Relaxed structures from a DFT study of these cases:
- an O vacancy with added N near the interface of amorphous HfO2 on amorphous InGa3Zn2O8
- an O vacancy near the interface of amorphous HfO2 on amorphous InGa3Zn2O8

They can include metastable forms and reference structures, such as a clean host or a free molecule. Learned potentials proposed many of the starting structures, and made any amorphous part.

A periodic cell (Ga30Hf40In10NO159Zn20, charge +1), relaxed in r2SCAN:
260
Lattice="11 0 0 0 11 0 0 0 25.96" pbc="T T T"
O 6.354 8.323 0.009
Ga 0.897 4.812 0.214
O 0.66 1.306 0.377
Ga 1.847 9.319 0.56
O 4.557 5.699 0.735
O 4.315 10.968 0.676
O 0.552 8.031 0.844
O 3.494 8.424 0.908
Zn 4.794 1.869 0.996
O 10.297 5.803 0.974
In 9.762 2.417 1.096
O 7.694 9.94 1.332
Zn 7.294 0.831 1.716
O 1.865 5.488 1.694
O 7.214 5.835 1.703
Zn 7.106 7.937 1.792
In 9.813 9.793 1.821
O 1.081 10.344 1.943
Ga 1.432 1.277 2.122
Zn 5.737 4.555 2.081
Ga 4.53 9.755 2.103
O 3.186 2.013 2.19
O 6.244 2.605 2.156
Ga 0.546 6.753 2.289
O 9.039 7.771 2.33
O 0.62 3.023 2.382
In 3.505 6.754 2.45
O 9.359 0.832 2.467
Ga 8.923 5.582 2.534
O 8.922 3.695 2.573
Zn 2.668 3.825 2.72
O 5.266 8.064 2.867
O 5.793 0.051 2.99
O 1.749 7.839 3.169
O 4.272 4.905 3.395
O 3.38 10.142 3.501
Zn 7.572 2.837 3.645
O 10.608 5.79 3.577
Zn 4.071 0.994 3.717
Ga 1.533 9.65 3.733
Ga 0.19 4.059 3.885
O 10.32 9.625 3.981
O 1.188 0.745 4.062
O 8.18 6.043 4.282
In 10.094 0.783 4.495
In 9.066 7.945 4.486
Ga 6.76 10.649 4.483
O 1.921 4.278 4.576
Ga 5.455 7.884 4.729
O 7.112 8.887 4.718
O 8.018 1.001 4.914
O 3.503 6.925 4.896
O 10.274 2.953 5.034
O 6.628 3.542 5.131
Ga 3.481 5.076 5.171
O 3.683 1.973 5.269
Ga 7.218 5.194 5.547
O 1.63 9.333 5.601
O 5.905 6.441 5.74
O 5.866 0.267 5.975
In 1.895 1.254 6.012
Ga 2.785 8.057 6.137
Zn 5.048 2.921 6.163
O 4.596 8.716 6.376
O 10.802 0.33 6.546
O 9.737 7.908 6.454
Ga 7.434 1.173 6.743
Zn 0.018 9.323 6.679
Ga 10.448 3.408 6.8
O 4.076 4.547 6.857
Ga 4.737 10.421 7.122
O 1.053 2.654 7.327
O 7.924 5.221 7.28
O 10.524 5.155 7.303
O 3.024 0.04 7.404
Zn 5.661 7.229 7.44
O 9.054 2.337 7.529
O 6.268 2.354 7.595
Ga 9.097 6.645 7.62
O 2.061 7.463 7.723
O 8.267 10.781 7.724
Ga 9.885 0.637 8.171
Zn 0.949 5.917 8.205
O 7.391 7.677 8.262
In 7.689 3.631 8.66
O 0.392 9.819 8.652
O 5.736 10.494 8.661
Ga 4.213 4.696 8.783
Ga 7.41 9.474 8.827
O 4.559 6.676 8.925
Ga 2.183 10.35 8.901
Zn 1.778 2.635 9.03
Zn 5.403 1.621 9.218
O 3.769 2.911 9.21
O 10.176 6.936 9.201
Ga 2.857 7.425 9.473
O 6.017 4.644 9.629
O 2.37 5.491 9.562
O 3.455 9.215 9.617
O 1.941 0.779 9.984
O 9.891 1.028 9.983
Ga 10.697 8.717 10.016
O 8.918 9.388 10.049
O 7.153 2.054 10.063
In 6.325 6.669 10.265
O 8.871 4.175 10.403
O 6.377 8.886 10.487
Ga 9.589 5.873 10.647
O 1.33 7.861 10.61
Ga 4.847 9.983 10.674
O 4.781 0.815 10.838
O 1.157 3.144 10.774
Ga 8.334 0.996 11.014
Zn 0.458 0.443 11.117
In 3.193 2.042 11.334
Ga 1.813 4.862 11.312
N 8.204 6.929 11.337
Zn 7.12 3.51 11.481
O 0.012 5.332 11.644
Ga 7.938 8.893 11.629
O 3.439 4.08 11.801
O 4.941 6.815 11.859
O 10.989 9.598 11.854
In 10.2 3.221 12.053
O 7.714 10.699 12.176
O 8.259 2.19 12.485
Ga 1.081 8.072 12.51
O 4.57 9.63 12.47
Ga 4.619 5.19 12.567
O 10.772 1.253 12.7
O 6.174 4.262 12.883
O 2.102 6.367 12.857
O 2.546 0.981 12.99
Zn 5.58 8.158 13.163
O 7.509 8.156 13.347
O 0.918 3.66 13.411
Zn 8.615 6.598 13.382
O 10.539 7.365 13.354
Zn 10.184 10.441 13.436
O 9.297 4.731 13.62
Zn 3.347 10.328 13.718
Hf 0.319 5.562 13.911
Hf 7.17 0.805 14.035
O 2.04 8.707 14.064
Hf 1.206 1.834 14.235
O 5.4 1.944 14.373
O 4.324 5.327 14.424
O 8.728 10.658 14.693
Hf 3.176 7.044 14.754
Hf 5.682 3.917 14.928
O 4.921 8.052 14.967
O 0.408 0.009 15.104
O 10.468 2.42 15.274
O 6.018 10.659 15.312
O 7.956 2.123 15.359
O 1.764 5.703 15.371
O 7.201 4.961 15.628
O 3.186 10.674 15.629
O 2.521 2.371 15.651
Hf 9.132 3.998 15.687
O 10.268 5.71 15.698
Hf 9.604 0.838 16.094
Hf 4.57 1.107 16.126
Hf 1.428 9.582 16.285
O 7.805 7.663 16.372
Hf 6.18 8.878 16.488
O 2.668 7.78 16.619
O 4.942 3.283 16.655
O 0.003 8.036 16.693
O 0.214 3.92 17.14
Hf 0.772 6.158 17.089
Hf 2.016 3.053 17.448
O 10.336 10.372 17.412
O 5.413 7.182 17.511
O 5.965 1.108 17.616
O 8.645 4.377 17.576
Hf 7.082 5.872 17.582
Hf 9.205 8.485 17.686
O 7.65 9.844 17.763
O 9.413 1.767 17.906
O 3.513 1.731 18.021
O 2.166 10.031 18.014
O 2.358 4.955 18.084
O 5.054 9.637 18.088
Hf 3.702 8.068 18.461
O 1.008 1.696 18.601
Hf 5.37 2.812 18.717
O 6.117 4.685 18.83
O 8.342 6.905 18.752
Hf 10.106 3.576 18.85
O 10.813 5.74 18.897
O 1.695 7.52 19.052
Hf 10.162 0.356 19.224
Hf 6.483 10.92 19.241
Hf 2.745 0.422 19.431
O 10.196 8.53 19.512
O 6.994 2.077 19.774
O 3.886 6.481 19.776
Hf 1.799 5.644 19.969
O 4.722 0.899 20.07
O 8.434 10.768 20.133
O 8.877 4.49 20.182
O 3.3 9.417 20.16
O 0.797 3.858 20.264
O 0.821 10.81 20.303
O 4.377 3.46 20.409
Hf 9.511 6.441 20.439
O 9.887 2.045 20.456
Hf 0.988 8.775 20.558
O 6.21 9.71 20.97
O 2.443 1.659 21.136
Hf 7.716 3.195 21.271
Hf 4.703 5.319 21.265
O 0.425 6.784 21.298
O 8.136 7.652 21.334
Hf 0.595 2.254 21.514
O 6.671 4.886 21.801
O 2.654 5.532 21.803
Hf 8.168 9.598 21.819
Hf 4.429 9.026 21.893
Hf 4.305 1.984 21.976
O 10.321 9.427 21.977
O 5.343 7.153 22.079
O 2.329 8.403 22.193
O 9.153 5.61 22.426
O 6.301 2.122 22.506
O 4.262 10.946 22.54
O 4.287 3.946 22.914
Hf 7.282 6.625 22.916
O 8.752 2.766 22.966
O 0.5 3.445 23.114
Hf 1.656 6.749 23.12
O 0.482 0.9 23.226
O 7.269 8.648 23.507
O 8.709 10.736 23.513
Hf 10.707 10.13 23.773
Hf 9.687 4.351 23.889
O 3.209 1.7 24.049
O 0.356 8.175 24.011
O 4.333 8.906 24.04
Hf 7.154 2.155 24.409
O 3.147 6.328 24.421
O 0.343 5.761 24.54
O 5.843 5.901 24.455
Hf 3.95 10.848 24.572
O 6.106 0.274 24.693
Hf 1.303 2.158 24.658
O 8.54 6.484 24.696
Hf 4.176 4.43 24.811
O 1.951 10.258 24.961
O 8.064 3.878 25.082
Hf 7.526 9.915 25.146
Hf 4.685 7.415 25.343
O 5.463 2.962 25.411
Hf 10.209 7.32 25.421
O 10.707 3.468 25.535
O 2.359 3.798 25.493
O 9.622 9.38 25.539
Zn 7.24 5.446 25.806
O 8.239 1.239 25.913

A periodic cell (Ga30Hf40In10NO159Zn20, charge +2, net moment 1 μB), relaxed in r2SCAN:
260
Lattice="11 0 0 0 11 0 0 0 25.96" pbc="T T T"
Ga 0.839 4.875 0.147
O 0.622 1.35 0.396
Ga 1.787 9.379 0.543
O 4.262 0.008 0.668
O 4.495 5.767 0.71
O 0.472 8.107 0.847
O 10.232 5.851 0.936
O 3.426 8.48 0.913
Zn 4.746 1.904 0.985
In 9.738 2.464 1.117
O 7.689 10.005 1.289
O 1.791 5.541 1.634
Zn 7.277 0.881 1.691
O 7.157 5.856 1.669
Zn 7.046 8.001 1.758
In 9.774 9.829 1.811
Zn 5.682 4.58 2.001
O 1.039 10.377 1.951
Ga 1.392 1.287 2.138
O 6.207 2.637 2.146
Ga 4.481 9.793 2.108
O 3.132 2.044 2.187
Ga 0.482 6.79 2.261
O 8.973 7.814 2.31
O 0.544 3.02 2.413
In 3.459 6.796 2.412
O 9.347 0.867 2.48
Ga 8.851 5.64 2.498
O 8.923 3.743 2.65
Zn 2.522 3.863 2.62
O 5.249 8.093 2.855
O 5.761 0.071 2.965
O 1.694 7.847 3.167
O 4.191 4.876 3.277
O 3.332 10.198 3.508
Zn 7.476 2.904 3.644
O 10.519 5.864 3.559
Zn 4.087 1.065 3.698
Ga 1.494 9.651 3.726
Ga 0.035 4.095 3.869
O 10.291 9.64 4.002
O 1.13 0.746 4.081
O 8.086 6.087 4.251
Ga 6.732 10.635 4.438
In 10.053 0.819 4.517
O 1.781 4.39 4.484
In 9.044 7.949 4.458
Ga 5.479 7.809 4.72
O 7.088 8.883 4.734
O 3.563 6.939 4.771
O 7.973 1.024 4.876
Ga 3.405 5.068 4.985
O 10.245 3.055 5.169
O 6.595 3.562 5.205
O 3.684 2.007 5.273
Ga 7.292 5.184 5.587
O 1.612 9.281 5.604
O 5.925 6.384 5.807
O 5.814 0.268 5.916
In 1.94 1.148 5.97
Ga 2.77 7.98 6.069
Zn 4.911 3.065 6.272
O 4.576 8.633 6.367
O 9.659 7.909 6.466
O 10.755 0.3 6.58
Zn 10.98 9.302 6.644
Ga 7.335 1.236 6.65
O 3.689 4.624 6.743
Ga 10.552 3.347 6.952
Ga 4.706 10.36 7.02
O 1.21 2.57 7.279
O 8.212 5.197 7.263
O 3.012 10.956 7.384
Zn 5.364 7.033 7.466
O 9.086 2.336 7.567
O 6.259 2.424 7.578
O 2.225 7.136 7.615
Zn 1.985 5.102 7.652
Ga 8.831 6.903 7.725
O 8.16 10.835 7.659
O 0.051 4.77 8.075
Ga 9.785 0.625 8.152
O 7.184 7.676 8.25
O 0.468 9.602 8.597
O 5.652 10.448 8.58
In 7.719 3.602 8.662
Ga 7.304 9.514 8.707
Ga 2.208 10.19 8.862
Zn 1.862 2.47 9.009
O 4.612 6.5 9.112
Zn 5.462 1.476 9.165
O 3.877 2.816 9.181
O 9.817 6.937 9.319
Ga 2.78 7.24 9.444
Ga 4.29 4.572 9.635
O 3.445 9.031 9.617
O 2.475 5.345 9.727
Ga 10.402 5.249 9.798
O 8.941 9.402 9.828
O 6.232 4.625 9.937
Ga 10.685 8.561 9.934
O 1.977 0.614 9.958
O 9.909 0.968 9.982
O 7.165 2.023 10.046
O 9.051 4.059 10.289
In 6.416 6.741 10.318
O 6.459 8.941 10.436
O 1.261 7.699 10.577
Ga 4.818 9.861 10.67
O 4.865 0.675 10.826
O 1.362 2.975 10.793
Ga 8.338 1.02 10.996
Zn 0.462 0.356 11.076
In 3.282 1.875 11.255
Ga 8.104 9.107 11.435
Zn 7.179 3.524 11.495
Ga 1.938 4.671 11.53
O 0.09 5.168 11.52
O 3.793 4.031 11.56
O 10.956 9.514 11.807
O 5.006 6.682 11.887
N 7.923 7.297 11.94
In 10.248 3.145 12.024
O 7.837 10.699 12.236
O 4.697 9.436 12.446
O 8.292 2.154 12.483
Ga 1.094 7.967 12.461
Ga 4.827 5.074 12.648
O 10.949 1.266 12.731
O 2.136 6.254 12.838
O 2.772 0.834 12.959
O 6.343 4.16 13.049
O 7.548 7.144 13.218
Zn 5.637 7.985 13.203
O 1.404 3.672 13.292
O 10.601 7.3 13.409
Zn 10.372 10.424 13.445
Zn 3.48 10.143 13.659
O 9.777 4.151 13.828
Hf 0.313 5.449 13.873
O 2.109 8.58 13.991
Hf 7.38 0.859 14.129
Hf 1.509 1.85 14.113
O 4.331 5.207 14.444
O 5.68 2.03 14.739
Hf 3.177 6.903 14.729
Zn 9.051 7.263 14.657
O 8.917 10.692 14.703
O 4.952 7.914 14.966
O 0.578 10.869 15.024
Hf 5.842 4.019 15.102
O 6.139 10.6 15.24
O 8.391 2.129 15.359
O 1.69 5.623 15.384
O 2.934 2.318 15.511
O 3.322 10.489 15.548
O 7.43 5.058 15.645
O 10.143 5.876 15.64
O 0.233 2.312 15.665
Hf 9.238 4.007 15.879
O 8.003 8.008 16.033
Hf 9.922 0.843 16.099
Hf 4.573 0.951 16.14
Hf 1.552 9.471 16.178
Hf 6.175 8.871 16.452
O 2.703 7.679 16.59
O 0.002 8.082 16.667
O 5.436 3.973 17.061
O 0.004 4.119 17.133
Hf 0.737 6.205 17.126
Hf 1.819 2.994 17.155
O 10.189 10.373 17.458
O 5.95 1.208 17.595
O 5.525 7.184 17.552
Hf 9.157 8.5 17.726
O 8.478 4.248 17.752
Hf 6.877 5.591 17.837
O 9.517 1.827 17.862
O 3.506 1.887 17.892
O 4.936 9.728 17.9
O 7.51 9.695 17.89
O 2.138 10.093 17.899
O 2.231 4.817 18.022
Hf 3.703 8.068 18.446
O 1.043 1.746 18.504
O 8.279 6.852 18.63
Hf 5.277 2.836 18.817
O 10.776 5.769 18.93
Hf 10.076 3.641 18.954
O 1.675 7.498 18.966
Hf 10.098 0.407 19.234
Hf 6.429 10.96 19.22
Hf 2.694 0.5 19.325
O 6.136 4.733 19.466
O 10.158 8.463 19.517
O 3.862 6.446 19.666
O 6.927 2.086 19.788
Hf 1.803 5.61 19.941
O 4.642 0.94 19.98
O 3.27 9.418 20.076
O 8.381 10.812 20.093
O 0.794 10.796 20.182
O 0.765 3.881 20.322
O 8.887 4.542 20.31
O 9.901 2.063 20.437
O 4.189 3.457 20.438
Hf 9.479 6.525 20.46
Hf 0.985 8.78 20.508
O 6.142 9.769 20.905
O 2.376 1.605 21.113
Hf 4.744 5.338 21.209
Hf 7.569 3.292 21.274
O 0.418 6.804 21.265
O 8.053 7.708 21.293
Hf 0.571 2.265 21.544
O 2.668 5.617 21.758
Hf 8.105 9.653 21.793
Hf 4.381 9.072 21.868
O 10.273 9.474 21.92
Hf 4.206 2.03 22.016
O 6.636 4.934 22.008
O 5.285 7.207 22.004
O 2.284 8.463 22.141
O 6.217 2.169 22.5
O 9.143 5.777 22.508
O 4.243 10.989 22.524
O 8.703 2.818 22.887
O 4.236 3.991 22.907
Hf 7.23 6.723 22.948
O 0.496 3.475 23.12
Hf 1.624 6.794 23.084
O 0.434 0.942 23.231
O 7.13 8.765 23.44
O 8.668 10.775 23.475
Hf 10.659 10.162 23.735
Hf 9.678 4.357 23.816
O 3.168 1.735 24.017
O 0.336 8.226 23.979
O 4.247 8.946 24.008
Hf 7.096 2.245 24.406
O 5.769 5.997 24.447
O 3.077 6.376 24.413
O 0.281 5.809 24.494
Hf 3.923 10.882 24.563
O 6.074 0.35 24.705
Hf 1.269 2.178 24.681
Hf 4.123 4.505 24.792
O 8.402 6.752 24.753
O 8.019 4.006 24.978
O 1.911 10.331 24.954
Hf 7.485 9.967 25.123
Hf 4.618 7.483 25.342
O 5.419 3.039 25.421
Hf 10.166 7.381 25.391
O 10.653 3.505 25.516
O 2.315 3.832 25.479
O 9.597 9.453 25.493
Zn 7.204 5.542 25.766
O 8.213 1.377 25.895
O 6.256 8.43 25.951

A periodic cell (Ga30Hf40In10NO159Zn20, charge +2, net moment 1 μB), relaxed in r2SCAN:
260
Lattice="11 0 0 0 11 0 0 0 25.96" pbc="T T T"
O 6.292 8.396 0.001
Ga 0.851 4.866 0.193
O 0.589 1.322 0.357
Ga 1.8 9.355 0.541
O 4.497 5.743 0.724
O 4.309 10.986 0.667
O 0.556 8.023 0.798
O 10.239 5.842 0.95
O 3.444 8.462 0.913
Zn 4.741 1.898 0.961
In 9.69 2.44 1.053
O 7.655 9.97 1.339
Zn 7.234 0.844 1.748
O 1.799 5.523 1.69
O 7.145 5.868 1.7
Zn 7.051 7.971 1.785
In 9.751 9.829 1.821
O 0.987 10.357 1.916
Ga 1.358 1.293 2.107
O 3.116 2.03 2.149
O 6.167 2.611 2.148
Zn 5.67 4.577 2.061
Ga 4.5 9.765 2.1
O 0.548 3.035 2.343
Ga 0.462 6.782 2.273
O 9.016 7.8 2.324
In 3.43 6.794 2.427
O 9.303 0.867 2.46
O 8.859 3.716 2.531
Ga 8.854 5.599 2.502
Zn 2.58 3.845 2.655
O 5.214 8.065 2.881
O 5.744 0.036 3.057
O 1.649 7.856 3.195
O 4.187 4.922 3.355
O 3.299 10.167 3.439
Zn 4.015 1.013 3.649
Zn 7.524 2.847 3.601
O 10.523 5.804 3.556
Ga 1.473 9.677 3.703
Ga 0.093 4.063 3.831
O 1.129 0.763 4.042
O 10.291 9.637 4.015
O 8.099 6.041 4.273
In 10.033 0.798 4.469
O 1.82 4.279 4.522
In 9.038 7.921 4.464
Ga 6.673 10.587 4.556
Ga 5.428 7.807 4.74
O 7.069 8.825 4.74
O 7.942 0.951 4.922
O 3.452 6.959 4.866
O 10.131 2.96 4.959
O 6.566 3.507 5.092
Ga 3.365 5.098 5.084
O 3.669 1.873 5.274
Ga 7.153 5.152 5.522
O 1.691 9.47 5.614
O 5.808 6.353 5.77
In 1.923 1.089 6.012
Zn 4.996 2.903 6.111
Ga 2.774 8.103 6.118
O 5.903 0.084 6.179
O 9.843 7.814 6.387
O 10.761 0.304 6.518
O 4.582 8.636 6.46
Zn 10.988 9.324 6.551
Ga 7.414 1.158 6.733
Ga 10.39 3.357 6.711
O 3.903 4.499 6.743
O 0.968 2.556 7.238
O 7.897 5.133 7.246
O 10.488 5.095 7.226
Ga 4.815 10.248 7.356
O 3.139 0.02 7.529
O 9.02 2.311 7.528
Ga 9.098 6.554 7.514
Zn 5.717 7.172 7.492
O 6.236 2.319 7.554
O 1.999 7.45 7.674
O 8.272 10.783 7.726
O 7.528 7.645 7.987
Ga 9.881 0.644 8.14
Zn 0.897 5.89 8.093
In 7.639 3.597 8.647
Ga 3.874 4.612 8.595
O 0.393 9.78 8.572
Ga 7.662 9.31 8.67
O 4.472 6.648 8.905
O 5.87 9.852 8.929
Ga 2.147 10.367 8.925
Zn 1.45 2.571 9.008
O 3.409 2.871 9.076
Zn 5.234 2.007 9.194
O 10.167 6.831 9.167
O 5.663 4.325 9.306
Ga 2.784 7.421 9.405
O 2.251 5.51 9.522
O 3.373 9.185 9.644
Ga 10.713 8.572 9.801
O 1.692 0.724 10.031
O 9.781 1.025 9.973
O 9.003 9.315 9.974
O 7.026 2.148 10.143
O 8.717 4.208 10.441
In 5.794 6.031 10.411
O 4.585 0.783 10.483
O 1.28 7.921 10.619
Ga 4.839 10.002 10.552
Ga 9.473 5.873 10.66
O 1.006 3.171 10.755
N 7.714 6.716 10.803
O 7.202 7.952 10.897
Ga 8.2 1.033 10.962
Zn 0.198 0.274 11.118
In 3.061 1.984 11.186
Ga 1.761 4.839 11.315
O 3.467 4.028 11.586
Zn 7.224 3.503 11.669
O 10.894 5.358 11.692
Ga 8.557 9.117 11.866
O 10.583 9.487 11.917
In 10.295 3.112 12.133
O 4.864 6.664 12.105
O 7.665 10.723 12.137
O 4.955 9.492 12.266
O 8.359 2.125 12.508
Ga 1.161 7.926 12.486
Ga 4.442 4.989 12.735
O 2.116 6.202 12.748
O 0.008 1.204 12.804
O 2.876 0.873 12.927
O 6.104 4.197 12.955
Zn 6.015 8.065 13.117
O 7.963 8.131 13.28
O 1.265 3.611 13.358
O 10.744 7.375 13.524
Zn 3.681 10.161 13.539
Zn 10.484 10.392 13.62
O 9.702 4.216 13.841
O 2.277 8.633 13.839
Hf 0.325 5.459 13.914
Hf 7.424 0.831 14.14
Hf 1.587 1.809 14.151
O 4.253 5.195 14.561
O 5.746 2.041 14.737
Hf 3.297 7.015 14.708
Zn 9.075 7.408 14.666
O 5.08 7.966 14.847
O 8.951 10.708 14.757
Hf 5.812 4.031 15.105
O 0.641 10.871 15.088
O 6.173 10.62 15.257
O 8.445 2.15 15.368
O 1.723 5.77 15.366
O 3.016 2.367 15.515
O 3.388 10.522 15.453
O 7.398 5.079 15.592
O 0.344 2.263 15.737
O 10.127 5.939 15.65
Hf 9.193 4.071 15.863
Hf 4.614 0.975 16.138
Hf 9.947 0.89 16.158
O 8.001 7.924 16.169
Hf 1.651 9.503 16.2
O 2.84 7.784 16.548
Hf 6.214 8.877 16.453
O 0.058 8.144 16.685
O 5.456 3.967 17.056
O 0.004 4.149 17.09
Hf 0.724 6.228 17.104
Hf 1.845 3.017 17.164
O 5.515 7.197 17.527
O 10.17 10.414 17.517
O 5.967 1.217 17.615
O 8.474 4.296 17.739
Hf 6.895 5.643 17.845
Hf 9.181 8.531 17.764
O 3.523 1.912 17.905
O 9.525 1.864 17.904
O 4.973 9.732 17.916
O 7.529 9.728 17.906
O 2.184 10.2 17.878
O 2.227 4.857 18.007
Hf 3.745 8.087 18.461
O 1.056 1.824 18.556
O 8.271 6.883 18.692
Hf 5.304 2.859 18.825
Hf 10.097 3.675 18.941
O 10.78 5.798 18.917
O 1.704 7.539 18.938
Hf 6.44 10.969 19.241
Hf 10.099 0.44 19.286
Hf 2.704 0.558 19.356
O 6.117 4.784 19.448
O 10.18 8.473 19.547
O 3.879 6.475 19.685
O 6.947 2.107 19.798
Hf 1.816 5.649 19.931
O 4.654 0.958 20.002
O 3.275 9.44 20.08
O 8.387 10.828 20.13
O 0.814 10.81 20.176
O 0.763 3.934 20.326
O 8.88 4.553 20.276
O 4.211 3.467 20.443
O 9.889 2.11 20.477
Hf 9.492 6.532 20.465
Hf 1.01 8.799 20.517
O 6.158 9.777 20.944
O 2.376 1.653 21.139
Hf 4.763 5.341 21.215
Hf 7.627 3.283 21.293
O 0.449 6.824 21.254
O 8.078 7.721 21.317
Hf 0.573 2.335 21.566
O 2.68 5.621 21.754
Hf 8.126 9.658 21.829
Hf 4.385 9.069 21.877
O 10.291 9.519 21.931
Hf 4.222 2.04 22.026
O 6.661 4.921 22.005
O 5.317 7.207 22.022
O 2.302 8.463 22.154
O 6.238 2.159 22.497
O 9.174 5.755 22.462
O 4.216 10.986 22.521
O 8.706 2.852 22.947
O 4.251 3.996 22.91
Hf 7.261 6.703 22.947
O 0.483 3.521 23.145
Hf 1.634 6.785 23.088
O 0.446 0.962 23.229
O 7.234 8.723 23.507
O 8.686 10.79 23.509
Hf 10.675 10.181 23.753
Hf 9.643 4.422 23.897
O 3.174 1.74 24.035
O 0.311 8.221 23.956
O 4.291 8.941 24.014
Hf 7.102 2.209 24.406
O 3.105 6.377 24.404
O 0.318 5.813 24.524
O 5.798 5.976 24.464
Hf 3.923 10.878 24.56
O 6.06 0.324 24.666
Hf 1.265 2.205 24.677
O 8.49 6.526 24.723
Hf 4.133 4.496 24.803
O 1.922 10.3 24.949
O 8.043 3.908 25.107
Hf 7.491 9.989 25.165
Hf 4.643 7.468 25.347
O 5.423 3.017 25.401
Hf 10.181 7.375 25.395
O 10.671 3.51 25.525
O 2.326 3.838 25.5
O 9.597 9.425 25.53
Zn 7.187 5.474 25.804
O 8.174 1.256 25.892
